Relaxed surfaces of InGaSe2 (I4/mcm)

Miller indices refer to the conventional cell with roughly a = 8.0 Å, c = 6.3 Å. A slab's termination, or an adsorbate's site, needn't be the most stable one. Unless it was free, the lattice is the bulk crystal's, which may come from another functional.

A (110) slab (6 Ga, 6 In and 12 Se atoms), relaxed in r2SCAN+rVV10 with the first 12 atoms held:
24
Lattice="6.2964 0 0 3.1482 5.6679 0 0 0 31.3436" pbc="T T F"
Se 6.296 2.834 11.854
In 1.574 0 12.838
In 4.722 0 12.838
Se 3.148 2.834 13.822
Se 6.296 0.984 15.672
Ga 1.574 2.834 15.672
Ga 4.722 2.834 15.672
Se 6.296 4.684 15.672
Se 3.148 2.834 17.522
In 1.574 0 18.506
In 4.722 0 18.506
Se 6.296 2.834 19.489
In 1.574 0 7.57
Se 6.296 2.834 8.146
Se 3.106 0.991 9.997
Ga 4.742 2.789 9.982
Ga 7.851 2.879 9.982
Se 3.191 4.677 9.997
Se 3.106 0.991 21.346
Se 3.191 4.677 21.346
Ga 4.742 2.789 21.362
Ga 7.851 2.879 21.362
Se 6.296 2.834 23.197
In 1.574 0 23.774

A (110) slab (6 Ga, 6 In and 12 Se atoms), relaxed in r2SCAN+rVV10 with the first 11 atoms held:
24
Lattice="6.2964 0 0 3.1482 5.6679 0 0 0 30.3599" pbc="T T F"
Se 6.296 2.834 11.854
In 1.574 0 12.838
In 4.722 0 12.838
Se 3.148 2.834 13.822
Se 6.296 0.984 15.672
Ga 1.574 2.834 15.672
Ga 4.722 2.834 15.672
Se 6.296 4.684 15.672
Se 3.148 2.834 17.522
In 1.574 0 18.506
In 4.722 0 18.506
In 1.574 0 7.312
In 4.722 0 7.312
Se 6.296 2.834 8.104
Se 3.148 0.979 9.928
Se 3.148 4.689 9.928
Ga 4.738 2.834 10.011
Ga 7.855 2.834 10.011
Se 6.296 2.834 19.103
Se 3.148 0.98 20.994
Se 3.148 4.688 20.994
Ga 4.742 2.834 21.06
Ga 7.851 2.834 21.06
Se 6.296 2.834 22.823

A (100) slab (6 Ga, 6 In and 12 Se atoms), relaxed in r2SCAN+rVV10 with the first 8 atoms held:
24
Lattice="6.2964 0 0 0 8.0156 0 0 0 24.9722" pbc="T T F"
Se 0 1.308 11.178
Se 3.148 6.707 11.178
Ga 1.574 0 12.486
Ga 4.722 0 12.486
In 1.574 4.008 12.486
In 4.722 4.008 12.486
Se 3.148 1.308 13.794
Se 0 6.707 13.794
Se 0 2.694 7.255
Se 3.148 5.321 7.255
Ga 1.574 4.008 8.493
Ga 4.722 4.008 8.493
In 1.574 0 8.635
In 4.722 0 8.635
Se 3.148 2.682 9.851
Se 0 5.334 9.851
Se 0 2.682 15.121
Se 3.148 5.334 15.121
In 1.574 0 16.337
In 4.722 0 16.337
Ga 1.574 4.008 16.48
Ga 4.722 4.008 16.48
Se 3.148 2.694 17.718
Se 0 5.321 17.718
